Relaxed structures from a DFT study of O at the Σ7 (321)[-111] symmetric tilt grain boundary in fcc Ir

They can include metastable forms and reference structures, such as a clean host or a free molecule. Learned potentials proposed many of the starting structures, and made any amorphous part.

A periodic cell (143 Ir and 1 O atoms), relaxed in r2SCAN with the first 24 atoms held:
144
Lattice="8.8796 -4.1531 0 2.2199 8.3061 0 0 0 25.2326" pbc="T T T"
Ir 6.044 -2.515 0.535
Ir 3.824 1.638 0.535
Ir 1.605 5.791 0.535
Ir 3.997 -0.877 0.887
Ir 1.778 3.276 0.887
Ir 8.437 3.276 0.887
Ir 1.645 0.376 1.403
Ir 8.305 0.376 1.403
Ir 6.084 4.529 1.403
Ir 8.294 -2.226 1.959
Ir 6.074 1.927 1.959
Ir 3.854 6.08 1.959
Ir 4.964 -2.226 23.273
Ir 2.744 1.927 23.273
Ir 9.404 1.927 23.273
Ir 4.974 0.376 23.83
Ir 2.755 4.529 23.83
Ir 9.414 4.529 23.83
Ir 7.328 -0.877 24.346
Ir 5.107 3.276 24.346
Ir 2.888 7.429 24.346
Ir 0.495 1.638 24.697
Ir 7.154 1.638 24.697
Ir 4.934 5.791 24.697
Ir 6.109 -0.736 2.472
Ir 3.89 3.415 2.475
Ir 10.551 3.417 2.473
Ir 3.879 0.736 2.979
Ir 1.659 4.891 2.977
Ir 8.321 4.891 2.978
Ir 1.659 2.223 3.471
Ir 8.319 2.225 3.473
Ir 6.099 6.378 3.475
Ir 1.67 -0.441 4.009
Ir 8.331 -0.435 3.998
Ir 6.111 3.719 4.003
Ir 8.327 -3.106 4.509
Ir 6.106 1.045 4.51
Ir 3.888 5.199 4.505
Ir 6.115 -1.626 5.045
Ir 3.896 2.525 5.044
Ir 10.554 2.524 5.045
Ir 3.896 -0.139 5.566
Ir 1.676 4.003 5.552
Ir 8.334 4.006 5.554
Ir 1.664 1.342 6.035
Ir 8.322 1.341 6.033
Ir 6.103 5.496 6.037
Ir 8.341 -1.316 6.582
Ir 6.122 2.839 6.589
Ir 3.902 6.991 6.585
Ir 6.123 0.173 7.077
Ir 3.889 4.329 7.068
Ir 10.549 4.327 7.069
Ir 6.108 -2.5 7.579
Ir 3.891 1.646 7.581
Ir 1.667 5.804 7.574
Ir 3.895 -1.023 8.128
Ir 1.683 3.141 8.112
Ir 8.339 3.125 8.116
Ir 1.675 0.463 8.62
Ir 8.33 0.458 8.626
Ir 6.099 4.61 8.632
Ir 8.35 -2.202 9.15
Ir 6.126 1.951 9.157
Ir 3.907 6.093 9.157
Ir 6.13 -0.709 9.648
Ir 10.583 3.417 9.648
Ir 3.899 3.456 9.64
Ir 1.672 4.915 10.122
Ir 8.336 4.915 10.133
Ir 3.889 0.779 10.166
Ir 1.719 2.275 10.655
Ir 8.38 2.251 10.683
Ir 6.132 6.375 10.658
Ir 1.69 -0.361 11.18
Ir 8.351 -0.361 11.22
Ir 6.164 3.776 11.18
Ir 8.204 -3.289 11.735
Ir 5.959 0.867 11.754
Ir 6.166 -1.642 12.084
Ir 3.95 2.59 12.089
Ir 1.811 6.665 12.081
O 3.569 4.5 12.467
Ir 9.497 -1.645 13.143
Ir 7.269 2.503 13.143
Ir 4.96 6.54 13.061
Ir 2.63 0.792 13.423
Ir 9.333 0.892 13.497
Ir 7.074 5.019 13.492
Ir 4.96 -0.423 14.002
Ir 9.446 3.747 14.006
Ir 2.763 3.756 14.106
Ir 7.236 -1.946 14.565
Ir 5.023 2.205 14.573
Ir 2.771 6.373 14.587
Ir 0.552 0.719 15.063
Ir 7.17 0.71 15.068
Ir 4.982 4.884 15.114
Ir 2.753 -0.756 15.565
Ir 9.431 -0.748 15.584
Ir 7.206 3.406 15.583
Ir 4.988 -2.231 16.08
Ir 2.777 1.913 16.075
Ir 9.415 1.917 16.089
Ir 4.968 0.423 16.604
Ir 2.754 4.586 16.633
Ir 9.422 4.58 16.592
Ir 7.202 -1.055 17.116
Ir 4.988 3.094 17.12
Ir 2.759 7.259 17.134
Ir 0.54 1.624 17.648
Ir 7.193 1.62 17.651
Ir 4.978 5.78 17.663
Ir 2.757 0.134 18.152
Ir 9.418 0.147 18.162
Ir 7.202 4.3 18.161
Ir 4.992 -1.343 18.648
Ir 9.43 2.814 18.647
Ir 2.775 2.809 18.651
Ir 7.198 -2.838 19.187
Ir 4.975 1.313 19.193
Ir 2.756 5.471 19.197
Ir 0.548 -0.168 19.683
Ir 7.209 -0.171 19.677
Ir 4.991 3.982 19.68
Ir 9.432 -1.647 20.184
Ir 7.211 2.504 20.185
Ir 4.993 6.658 20.19
Ir 2.765 1.025 20.718
Ir 9.426 1.03 20.725
Ir 7.208 5.183 20.724
Ir 4.992 -0.452 21.234
Ir 2.773 3.701 21.229
Ir 9.43 3.702 21.233
Ir 7.202 -1.942 21.757
Ir 4.981 2.21 21.756
Ir 2.76 6.366 21.764
Ir 0.543 0.728 22.255
Ir 7.202 0.729 22.255
Ir 4.981 4.882 22.255
Ir 2.776 -0.744 22.759
Ir 9.435 -0.745 22.755
Ir 7.215 3.407 22.756

A periodic cell (144 Ir and 1 O atoms), relaxed in r2SCAN with the first 24 atoms held:
145
Lattice="8.8796 -4.1531 0 2.2199 8.3061 0 0 0 25.2326" pbc="T T T"
Ir 6.044 -2.515 0.535
Ir 3.824 1.638 0.535
Ir 1.605 5.791 0.535
Ir 3.997 -0.877 0.887
Ir 1.778 3.276 0.887
Ir 8.437 3.276 0.887
Ir 1.645 0.376 1.403
Ir 8.305 0.376 1.403
Ir 6.084 4.529 1.403
Ir 8.294 -2.226 1.959
Ir 6.074 1.927 1.959
Ir 3.854 6.08 1.959
Ir 4.964 -2.226 23.273
Ir 2.744 1.927 23.273
Ir 9.404 1.927 23.273
Ir 4.974 0.376 23.83
Ir 2.755 4.529 23.83
Ir 9.414 4.529 23.83
Ir 7.328 -0.877 24.346
Ir 5.107 3.276 24.346
Ir 2.888 7.429 24.346
Ir 0.495 1.638 24.697
Ir 7.154 1.638 24.697
Ir 4.934 5.791 24.697
Ir 6.115 -0.738 2.461
Ir 3.895 3.415 2.459
Ir 10.554 3.417 2.458
Ir 3.886 0.731 2.964
Ir 1.665 4.887 2.968
Ir 8.326 4.886 2.97
Ir 1.667 2.222 3.462
Ir 8.327 2.219 3.458
Ir 6.109 6.371 3.457
Ir 1.681 -0.434 3.964
Ir 8.341 -0.44 3.986
Ir 6.122 3.708 3.982
Ir 8.339 -3.112 4.491
Ir 6.117 1.039 4.49
Ir 3.9 5.189 4.488
Ir 6.131 -1.635 5.026
Ir 3.91 2.518 5.021
Ir 10.569 2.522 5.017
Ir 3.913 -0.159 5.524
Ir 1.688 3.994 5.532
Ir 8.349 3.993 5.532
Ir 1.68 1.332 6.014
Ir 8.342 1.332 6.012
Ir 6.124 5.475 6.007
Ir 3.922 6.995 6.515
Ir 8.362 -1.326 6.563
Ir 6.143 2.822 6.563
Ir 6.135 0.161 7.044
Ir 3.909 4.313 7.03
Ir 10.571 4.318 7.042
Ir 6.132 -2.52 7.546
Ir 3.91 1.633 7.537
Ir 1.688 5.803 7.53
Ir 3.93 -1.048 8.067
Ir 1.707 3.118 8.098
Ir 8.363 3.115 8.096
Ir 1.707 0.441 8.581
Ir 8.371 0.453 8.586
Ir 6.146 4.591 8.588
Ir 3.917 6.103 8.996
Ir 8.375 -2.224 9.118
Ir 6.15 1.936 9.115
Ir 6.187 -0.745 9.592
Ir 3.929 3.413 9.608
Ir 10.583 3.431 9.615
Ir 3.947 0.712 10.073
Ir 1.698 4.922 10.087
Ir 8.364 4.903 10.121
Ir 1.739 2.222 10.63
Ir 6.185 6.407 10.646
Ir 8.381 2.22 10.665
Ir 8.427 -0.407 11.186
Ir 1.748 -0.332 11.237
Ir 6.169 3.789 11.178
Ir 3.948 5.356 11.408
Ir 8.249 -3.253 11.701
Ir 6.105 0.866 11.662
Ir 4.047 2.275 12.047
Ir 6.198 -1.637 12.068
Ir 10.639 2.53 12.068
O 3.328 3.979 12.551
Ir 9.465 -1.632 13.188
Ir 7.257 2.521 13.161
Ir 5.063 6.691 13.19
Ir 2.622 0.884 13.546
Ir 9.342 0.919 13.548
Ir 7.101 5.057 13.531
Ir 5.022 -0.374 14.02
Ir 9.443 3.767 14.019
Ir 2.683 3.71 14.305
Ir 7.2 -1.932 14.594
Ir 5.005 2.213 14.61
Ir 2.772 6.377 14.59
Ir 0.519 0.73 15.118
Ir 7.191 0.741 15.113
Ir 4.967 4.893 15.119
Ir 2.747 -0.732 15.632
Ir 9.368 -0.741 15.643
Ir 7.192 3.419 15.602
Ir 4.973 -2.215 16.109
Ir 9.417 1.943 16.112
Ir 2.755 1.902 16.172
Ir 4.971 0.44 16.643
Ir 9.401 4.594 16.636
Ir 2.749 4.612 16.699
Ir 7.176 -1.043 17.156
Ir 4.983 3.117 17.154
Ir 2.754 7.268 17.162
Ir 0.526 1.632 17.688
Ir 7.189 1.64 17.68
Ir 4.967 5.793 17.696
Ir 2.753 0.149 18.209
Ir 9.408 0.164 18.193
Ir 7.191 4.315 18.184
Ir 4.975 -1.332 18.678
Ir 2.768 2.823 18.691
Ir 9.422 2.826 18.671
Ir 7.188 -2.826 19.212
Ir 4.974 1.326 19.218
Ir 2.748 5.484 19.237
Ir 0.542 -0.162 19.706
Ir 7.203 -0.158 19.7
Ir 4.985 3.991 19.707
Ir 9.424 -1.637 20.209
Ir 7.207 2.516 20.206
Ir 4.985 6.66 20.221
Ir 2.762 1.036 20.743
Ir 9.42 1.04 20.742
Ir 7.201 5.189 20.742
Ir 9.426 3.71 21.248
Ir 4.987 -0.443 21.25
Ir 2.767 3.711 21.253
Ir 7.199 -1.935 21.768
Ir 4.979 2.215 21.775
Ir 2.757 6.374 21.787
Ir 0.539 0.734 22.265
Ir 7.199 0.734 22.265
Ir 4.979 4.883 22.269
Ir 2.775 -0.741 22.774
Ir 9.433 -0.74 22.77
Ir 7.215 3.412 22.771

A periodic cell (143 Ir and 1 O atoms), relaxed in r2SCAN with the first 24 atoms held:
144
Lattice="8.8796 -4.1531 0 2.2199 8.3061 0 0 0 25.2326" pbc="T T T"
Ir 6.044 -2.515 0.535
Ir 3.824 1.638 0.535
Ir 1.605 5.791 0.535
Ir 3.997 -0.877 0.887
Ir 1.778 3.276 0.887
Ir 8.437 3.276 0.887
Ir 1.645 0.376 1.403
Ir 8.305 0.376 1.403
Ir 6.084 4.529 1.403
Ir 8.294 -2.226 1.959
Ir 6.074 1.927 1.959
Ir 3.854 6.08 1.959
Ir 4.964 -2.226 23.273
Ir 2.744 1.927 23.273
Ir 9.404 1.927 23.273
Ir 4.974 0.376 23.83
Ir 2.755 4.529 23.83
Ir 9.414 4.529 23.83
Ir 7.328 -0.877 24.346
Ir 5.107 3.276 24.346
Ir 2.888 7.429 24.346
Ir 0.495 1.638 24.697
Ir 7.154 1.638 24.697
Ir 4.934 5.791 24.697
Ir 6.107 -0.743 2.473
Ir 3.885 3.412 2.474
Ir 10.547 3.407 2.483
Ir 3.875 0.732 2.977
Ir 1.657 4.883 2.979
Ir 8.316 4.883 2.976
Ir 1.652 2.217 3.476
Ir 8.312 2.211 3.485
Ir 6.093 6.368 3.473
Ir 1.665 -0.446 4.004
Ir 8.325 -0.443 3.996
Ir 6.104 3.708 3.997
Ir 8.32 -3.116 4.505
Ir 6.094 1.032 4.508
Ir 3.876 5.185 4.509
Ir 6.107 -1.64 5.046
Ir 3.886 2.512 5.045
Ir 10.549 2.513 5.06
Ir 3.882 -0.167 5.549
Ir 8.326 3.989 5.546
Ir 1.663 3.989 5.557
Ir 1.651 1.326 6.042
Ir 8.312 1.322 6.038
Ir 6.091 5.473 6.034
Ir 8.328 -1.329 6.588
Ir 6.111 2.817 6.582
Ir 3.897 6.963 6.594
Ir 6.097 0.153 7.073
Ir 3.875 4.303 7.074
Ir 10.541 4.302 7.062
Ir 6.102 -2.518 7.565
Ir 3.875 1.629 7.571
Ir 1.65 5.771 7.611
Ir 3.873 -1.065 8.112
Ir 1.65 3.115 8.137
Ir 8.326 3.111 8.105
Ir 1.668 0.424 8.611
Ir 8.301 0.431 8.639
Ir 6.1 4.592 8.616
Ir 8.336 -2.22 9.14
Ir 6.124 1.92 9.153
Ir 3.856 6.054 9.171
Ir 6.116 -0.747 9.627
Ir 3.9 3.41 9.645
Ir 10.547 3.427 9.625
Ir 3.898 0.724 10.13
Ir 8.332 4.903 10.136
Ir 1.566 4.843 10.248
Ir 1.726 2.165 10.627
Ir 8.325 2.266 10.66
Ir 6.143 6.376 10.677
Ir 1.698 -0.388 11.198
Ir 6.121 3.783 11.207
Ir 8.229 -3.231 11.69
Ir 6.014 0.858 11.709
Ir 3.757 5.013 11.743
O 9.172 0.034 11.845
Ir 6.25 -1.625 12.052
Ir 3.98 2.502 12.081
Ir 10.629 2.575 12.071
Ir 9.473 -1.568 13.068
Ir 7.282 2.511 13.132
Ir 5.055 6.676 13.145
Ir 2.653 0.895 13.488
Ir 7.124 5.066 13.49
Ir 9.418 1.009 13.619
Ir 5.024 -0.371 13.986
Ir 2.816 3.763 14.025
Ir 9.456 3.769 14.033
Ir 7.248 -1.907 14.555
Ir 5.037 2.231 14.566
Ir 2.811 6.392 14.569
Ir 0.553 0.781 15.052
Ir 7.226 0.753 15.085
Ir 5.001 4.906 15.086
Ir 2.783 -0.718 15.581
Ir 9.446 -0.741 15.604
Ir 7.221 3.439 15.571
Ir 5.008 -2.206 16.08
Ir 2.789 1.939 16.082
Ir 9.446 1.946 16.107
Ir 5.003 0.454 16.605
Ir 2.784 4.602 16.61
Ir 9.438 4.611 16.608
Ir 7.219 -1.031 17.116
Ir 5.002 3.122 17.116
Ir 2.78 7.275 17.122
Ir 0.554 1.641 17.649
Ir 7.218 1.651 17.654
Ir 4.996 5.801 17.653
Ir 2.776 0.165 18.161
Ir 9.435 0.169 18.158
Ir 7.216 4.322 18.162
Ir 5.008 -1.321 18.645
Ir 2.788 2.83 18.647
Ir 9.445 2.841 18.669
Ir 7.212 -2.819 19.196
Ir 4.99 1.333 19.191
Ir 2.771 5.49 19.194
Ir 0.563 -0.154 19.681
Ir 7.221 -0.154 19.681
Ir 5.002 4.001 19.678
Ir 9.443 -1.633 20.183
Ir 7.222 2.523 20.186
Ir 5.002 6.673 20.186
Ir 2.774 1.043 20.724
Ir 9.435 1.041 20.721
Ir 7.216 5.196 20.724
Ir 4.999 -0.439 21.232
Ir 2.78 3.714 21.228
Ir 9.442 3.717 21.242
Ir 7.207 -1.93 21.759
Ir 4.987 2.221 21.756
Ir 2.767 6.372 21.764
Ir 0.55 0.736 22.256
Ir 7.21 0.737 22.254
Ir 4.989 4.888 22.255
Ir 2.78 -0.74 22.758
Ir 9.44 -0.74 22.756
Ir 7.218 3.414 22.758

A periodic cell (143 Ir and 1 O atoms), relaxed in r2SCAN with the first 24 atoms held:
144
Lattice="8.8796 -4.1531 0 2.2199 8.3061 0 0 0 25.2326" pbc="T T T"
Ir 6.044 -2.515 0.535
Ir 3.824 1.638 0.535
Ir 1.605 5.791 0.535
Ir 3.997 -0.877 0.887
Ir 1.778 3.276 0.887
Ir 8.437 3.276 0.887
Ir 1.645 0.376 1.403
Ir 8.305 0.376 1.403
Ir 6.084 4.529 1.403
Ir 8.294 -2.226 1.959
Ir 6.074 1.927 1.959
Ir 3.854 6.08 1.959
Ir 4.964 -2.226 23.273
Ir 2.744 1.927 23.273
Ir 9.404 1.927 23.273
Ir 4.974 0.376 23.83
Ir 2.755 4.529 23.83
Ir 9.414 4.529 23.83
Ir 7.328 -0.877 24.346
Ir 5.107 3.276 24.346
Ir 2.888 7.429 24.346
Ir 0.495 1.638 24.697
Ir 7.154 1.638 24.697
Ir 4.934 5.791 24.697
Ir 6.108 -0.741 2.476
Ir 3.888 3.414 2.477
Ir 10.548 3.414 2.479
Ir 3.877 0.736 2.978
Ir 1.658 4.89 2.978
Ir 8.322 4.887 2.981
Ir 1.657 2.221 3.477
Ir 8.316 2.22 3.474
Ir 6.096 6.375 3.478
Ir 1.668 -0.437 4.008
Ir 8.328 -0.443 4.007
Ir 6.109 3.713 4
Ir 8.326 -3.116 4.53
Ir 6.105 1.041 4.507
Ir 3.883 5.196 4.513
Ir 6.11 -1.632 5.048
Ir 10.551 2.521 5.05
Ir 3.893 2.522 5.053
Ir 3.889 -0.156 5.553
Ir 1.671 4.004 5.553
Ir 8.33 3.997 5.557
Ir 8.321 1.34 6.042
Ir 6.098 5.485 6.039
Ir 1.663 1.347 6.058
Ir 8.336 -1.316 6.584
Ir 6.118 2.833 6.585
Ir 3.894 6.991 6.589
Ir 6.105 0.166 7.067
Ir 3.885 4.325 7.079
Ir 10.545 4.318 7.092
Ir 6.107 -2.515 7.579
Ir 3.896 1.639 7.582
Ir 1.664 5.806 7.596
Ir 3.892 -1.037 8.113
Ir 1.675 3.134 8.117
Ir 8.333 3.12 8.129
Ir 1.65 0.451 8.645
Ir 8.326 0.464 8.623
Ir 6.108 4.602 8.63
Ir 8.347 -2.198 9.161
Ir 6.121 1.933 9.155
Ir 3.879 6.105 9.185
Ir 6.134 -0.732 9.634
Ir 3.896 3.432 9.642
Ir 10.544 3.432 9.697
Ir 3.866 0.727 10.149
Ir 1.66 4.917 10.153
Ir 8.344 4.881 10.153
Ir 1.712 2.261 10.644
Ir 6.163 6.388 10.641
Ir 8.392 2.228 10.726
Ir 8.35 -0.353 11.186
Ir 1.648 -0.294 11.198
Ir 6.123 3.793 11.22
Ir 5.988 0.854 11.732
Ir 3.772 4.935 11.742
Ir 8.075 -3.493 11.883
Ir 6.195 -1.651 12.072
Ir 3.97 2.467 12.07
O 3.117 6.639 12.56
Ir 9.463 -1.674 13.083
Ir 7.264 2.528 13.143
Ir 5.133 6.677 13.111
Ir 9.33 0.948 13.38
Ir 7.119 5.049 13.537
Ir 2.682 0.91 13.551
Ir 5.017 -0.4 14.007
Ir 9.452 3.713 13.981
Ir 2.766 3.754 13.995
Ir 7.231 -1.939 14.55
Ir 5.007 2.217 14.559
Ir 2.689 6.368 14.614
Ir 0.534 0.728 15.066
Ir 7.231 0.732 15.057
Ir 4.977 4.888 15.076
Ir 9.425 -0.735 15.533
Ir 2.771 -0.736 15.599
Ir 7.2 3.402 15.593
Ir 4.986 -2.228 16.085
Ir 2.762 1.927 16.091
Ir 9.428 1.926 16.083
Ir 5.001 0.437 16.591
Ir 2.76 4.585 16.601
Ir 9.416 4.583 16.592
Ir 7.21 -1.049 17.102
Ir 4.983 3.106 17.111
Ir 2.769 7.258 17.116
Ir 0.54 1.638 17.638
Ir 7.204 1.626 17.645
Ir 4.979 5.781 17.648
Ir 9.418 0.145 18.151
Ir 2.762 0.154 18.156
Ir 7.2 4.305 18.157
Ir 4.997 -1.333 18.642
Ir 2.774 2.816 18.647
Ir 9.434 2.816 18.643
Ir 7.197 -2.833 19.18
Ir 4.976 1.319 19.192
Ir 2.757 5.473 19.185
Ir 0.55 -0.16 19.673
Ir 7.21 -0.168 19.673
Ir 4.991 3.985 19.677
Ir 9.432 -1.643 20.181
Ir 7.213 2.507 20.179
Ir 4.995 6.663 20.18
Ir 2.765 1.029 20.722
Ir 9.427 1.032 20.719
Ir 7.207 5.186 20.719
Ir 4.993 -0.449 21.232
Ir 2.773 3.706 21.231
Ir 9.435 3.705 21.224
Ir 7.202 -1.941 21.754
Ir 4.982 2.213 21.755
Ir 2.762 6.369 21.752
Ir 0.543 0.731 22.255
Ir 7.205 0.73 22.252
Ir 4.983 4.884 22.252
Ir 2.775 -0.744 22.755
Ir 9.435 -0.745 22.754
Ir 7.216 3.409 22.753

A periodic cell (144 Ir and 1 O atoms), relaxed in r2SCAN with the first 24 atoms held:
145
Lattice="8.8796 -4.1531 0 2.2199 8.3061 0 0 0 25.2326" pbc="T T T"
Ir 6.044 -2.515 0.535
Ir 3.824 1.638 0.535
Ir 1.605 5.791 0.535
Ir 3.997 -0.877 0.887
Ir 1.778 3.276 0.887
Ir 8.437 3.276 0.887
Ir 1.645 0.376 1.403
Ir 8.305 0.376 1.403
Ir 6.084 4.529 1.403
Ir 8.294 -2.226 1.959
Ir 6.074 1.927 1.959
Ir 3.854 6.08 1.959
Ir 4.964 -2.226 23.273
Ir 2.744 1.927 23.273
Ir 9.404 1.927 23.273
Ir 4.974 0.376 23.83
Ir 2.755 4.529 23.83
Ir 9.414 4.529 23.83
Ir 7.328 -0.877 24.346
Ir 5.107 3.276 24.346
Ir 2.888 7.429 24.346
Ir 0.495 1.638 24.697
Ir 7.154 1.638 24.697
Ir 4.934 5.791 24.697
Ir 6.106 -0.741 2.462
Ir 3.887 3.411 2.462
Ir 10.545 3.414 2.466
Ir 3.873 0.725 2.967
Ir 1.652 4.886 2.965
Ir 8.315 4.883 2.971
Ir 1.652 2.214 3.462
Ir 8.313 2.216 3.467
Ir 6.094 6.367 3.462
Ir 1.662 -0.444 3.989
Ir 8.323 -0.447 3.991
Ir 6.104 3.707 3.986
Ir 8.317 -3.118 4.503
Ir 6.098 1.031 4.493
Ir 3.879 5.187 4.494
Ir 6.108 -1.64 5.03
Ir 3.886 2.498 5.016
Ir 10.544 2.515 5.03
Ir 3.885 -0.166 5.534
Ir 1.663 3.993 5.526
Ir 8.326 3.99 5.54
Ir 1.649 1.329 6.019
Ir 8.31 1.326 6.024
Ir 6.095 5.475 6.018
Ir 8.332 -1.327 6.566
Ir 6.105 2.814 6.558
Ir 3.888 6.973 6.556
Ir 3.872 4.288 7.019
Ir 6.099 0.154 7.053
Ir 10.533 4.313 7.069
Ir 1.649 5.787 7.55
Ir 6.096 -2.518 7.562
Ir 3.871 1.628 7.555
Ir 3.888 -1.042 8.083
Ir 1.666 3.115 8.081
Ir 8.31 3.112 8.095
Ir 1.646 0.437 8.601
Ir 8.312 0.442 8.61
Ir 6.088 4.579 8.578
Ir 3.874 6.048 9.038
Ir 6.105 1.925 9.126
Ir 8.333 -2.211 9.151
Ir 6.104 -0.738 9.621
Ir 3.915 3.417 9.611
Ir 10.532 3.413 9.644
Ir 3.865 0.727 10.129
Ir 1.654 4.899 10.128
Ir 8.283 4.877 10.107
Ir 1.727 2.339 10.579
Ir 6.113 6.343 10.631
Ir 8.338 2.22 10.659
Ir 1.737 -0.708 11.065
Ir 8.324 -0.389 11.221
Ir 6.139 3.759 11.208
Ir 5.992 0.908 11.698
Ir 3.796 5.029 11.739
Ir 7.946 -3.254 11.8
O 1.079 0.959 11.931
Ir 6.061 -1.606 12.066
Ir 3.945 2.494 12.065
Ir 10.582 2.495 12.085
Ir 9.533 -1.584 13.188
Ir 7.29 2.511 13.165
Ir 5.098 6.727 13.176
Ir 7.109 5.023 13.525
Ir 9.329 0.89 13.555
Ir 2.826 1.017 13.735
Ir 2.847 3.805 14.007
Ir 5.041 -0.364 14.059
Ir 9.46 3.771 14.065
Ir 7.249 -1.922 14.575
Ir 5.044 2.245 14.585
Ir 2.829 6.407 14.571
Ir 0.582 0.758 15.13
Ir 7.227 0.751 15.117
Ir 5.011 4.913 15.108
Ir 2.792 -0.751 15.646
Ir 9.449 -0.724 15.625
Ir 7.24 3.424 15.615
Ir 5.027 -2.213 16.104
Ir 9.46 1.942 16.113
Ir 2.796 1.944 16.172
Ir 2.788 4.608 16.629
Ir 9.458 4.604 16.636
Ir 5.014 0.449 16.65
Ir 7.231 -1.037 17.136
Ir 5.015 3.126 17.141
Ir 2.795 7.274 17.135
Ir 0.563 1.65 17.697
Ir 7.224 1.643 17.681
Ir 5.004 5.788 17.686
Ir 2.785 0.164 18.197
Ir 9.441 0.165 18.181
Ir 7.226 4.316 18.18
Ir 5.018 -1.328 18.667
Ir 2.795 2.836 18.675
Ir 9.457 2.829 18.665
Ir 7.218 -2.822 19.214
Ir 5.001 1.335 19.216
Ir 2.776 5.482 19.214
Ir 0.567 -0.158 19.7
Ir 7.229 -0.157 19.695
Ir 5.008 3.995 19.7
Ir 9.449 -1.631 20.209
Ir 7.229 2.52 20.205
Ir 5.009 6.67 20.203
Ir 2.782 1.042 20.74
Ir 9.44 1.043 20.738
Ir 7.22 5.193 20.736
Ir 5.005 -0.442 21.243
Ir 9.443 3.712 21.243
Ir 2.784 3.715 21.257
Ir 7.211 -1.932 21.772
Ir 4.992 2.22 21.772
Ir 2.771 6.372 21.769
Ir 0.55 0.735 22.262
Ir 7.21 0.735 22.262
Ir 4.992 4.887 22.264
Ir 2.782 -0.74 22.768
Ir 9.441 -0.738 22.77
Ir 7.222 3.415 22.769

A periodic cell (144 Ir and 1 O atoms), relaxed in r2SCAN with the first 24 atoms held:
145
Lattice="8.8796 -4.1531 0 2.2199 8.3061 0 0 0 25.2326" pbc="T T T"
Ir 6.044 -2.515 0.535
Ir 3.824 1.638 0.535
Ir 1.605 5.791 0.535
Ir 3.997 -0.877 0.887
Ir 1.778 3.276 0.887
Ir 8.437 3.276 0.887
Ir 1.645 0.376 1.403
Ir 8.305 0.376 1.403
Ir 6.084 4.529 1.403
Ir 8.294 -2.226 1.959
Ir 6.074 1.927 1.959
Ir 3.854 6.08 1.959
Ir 4.964 -2.226 23.273
Ir 2.744 1.927 23.273
Ir 9.404 1.927 23.273
Ir 4.974 0.376 23.83
Ir 2.755 4.529 23.83
Ir 9.414 4.529 23.83
Ir 7.328 -0.877 24.346
Ir 5.107 3.276 24.346
Ir 2.888 7.429 24.346
Ir 0.495 1.638 24.697
Ir 7.154 1.638 24.697
Ir 4.934 5.791 24.697
Ir 6.108 -0.734 2.462
Ir 3.886 3.416 2.469
Ir 10.548 3.411 2.466
Ir 3.875 0.74 2.974
Ir 1.653 4.878 2.966
Ir 8.312 4.888 2.968
Ir 1.657 2.221 3.47
Ir 8.312 2.219 3.469
Ir 6.092 6.378 3.465
Ir 1.666 -0.438 3.993
Ir 8.322 -0.432 3.972
Ir 6.101 3.718 3.992
Ir 8.321 -3.112 4.49
Ir 6.095 1.048 4.5
Ir 3.868 5.198 4.498
Ir 6.103 -1.623 5.016
Ir 3.89 2.529 5.041
Ir 10.548 2.513 5.021
Ir 3.884 -0.148 5.54
Ir 1.67 4.005 5.548
Ir 8.322 3.994 5.53
Ir 1.661 1.337 6.033
Ir 8.313 1.339 6.026
Ir 6.084 5.492 6.016
Ir 8.334 -1.296 6.512
Ir 6.116 2.839 6.575
Ir 3.894 6.985 6.577
Ir 10.542 4.286 7.017
Ir 6.098 0.177 7.058
Ir 3.89 4.325 7.071
Ir 6.066 -2.502 7.516
Ir 3.878 1.652 7.57
Ir 1.659 5.804 7.572
Ir 3.879 -1.022 8.101
Ir 1.673 3.125 8.12
Ir 8.331 3.137 8.107
Ir 1.66 0.452 8.62
Ir 8.322 0.454 8.614
Ir 6.115 4.622 8.608
Ir 8.233 -2.246 8.876
Ir 6.127 1.948 9.135
Ir 3.894 6.11 9.154
Ir 6.099 -0.706 9.616
Ir 3.937 3.45 9.632
Ir 10.547 3.464 9.67
Ir 3.904 0.751 10.146
Ir 1.669 4.905 10.14
Ir 8.33 4.937 10.137
O 8.774 -1.926 10.707
Ir 1.875 2.254 10.732
Ir 8.371 2.292 10.654
Ir 6.14 6.41 10.663
Ir 1.686 -0.353 11.236
Ir 6.16 3.811 11.217
Ir 8.346 -0.143 11.448
Ir 5.987 0.911 11.712
Ir 3.797 5.04 11.729
Ir 8.099 -3.409 11.986
Ir 6.17 -1.604 12.081
Ir 10.624 2.445 12.107
Ir 4.016 2.535 12.098
Ir 9.534 -1.636 13.208
Ir 7.281 2.511 13.166
Ir 5.072 6.668 13.165
Ir 2.704 0.89 13.529
Ir 7.136 5.038 13.529
Ir 9.368 0.909 13.629
Ir 5.028 -0.392 14.048
Ir 2.831 3.758 14.04
Ir 9.448 3.7 14.088
Ir 7.252 -1.957 14.575
Ir 5.035 2.216 14.595
Ir 2.82 6.357 14.598
Ir 0.57 0.722 15.108
Ir 7.217 0.723 15.122
Ir 5.015 4.886 15.105
Ir 9.447 -0.751 15.649
Ir 2.795 -0.745 15.608
Ir 7.226 3.398 15.616
Ir 5.017 -2.229 16.106
Ir 2.792 1.921 16.114
Ir 9.452 1.91 16.153
Ir 5.001 0.43 16.635
Ir 2.791 4.582 16.64
Ir 9.442 4.576 16.638
Ir 7.225 -1.059 17.136
Ir 5.002 3.102 17.14
Ir 2.79 7.256 17.143
Ir 0.557 1.618 17.682
Ir 7.216 1.625 17.683
Ir 5 5.781 17.674
Ir 2.778 0.147 18.183
Ir 9.438 0.138 18.192
Ir 7.218 4.303 18.18
Ir 5.012 -1.34 18.665
Ir 2.791 2.811 18.67
Ir 9.451 2.815 18.678
Ir 7.212 -2.837 19.212
Ir 4.993 1.318 19.212
Ir 2.774 5.47 19.214
Ir 0.565 -0.173 19.701
Ir 7.224 -0.17 19.697
Ir 5.005 3.985 19.694
Ir 9.445 -1.649 20.204
Ir 7.225 2.509 20.203
Ir 5.005 6.66 20.201
Ir 2.777 1.03 20.738
Ir 9.437 1.03 20.739
Ir 7.217 5.184 20.735
Ir 5.001 -0.45 21.242
Ir 2.781 3.702 21.245
Ir 9.44 3.705 21.248
Ir 7.208 -1.94 21.771
Ir 4.989 2.213 21.77
Ir 2.769 6.364 21.772
Ir 0.548 0.729 22.263
Ir 7.208 0.729 22.261
Ir 4.989 4.883 22.261
Ir 2.781 -0.743 22.767
Ir 9.44 -0.744 22.768
Ir 7.219 3.411 22.768
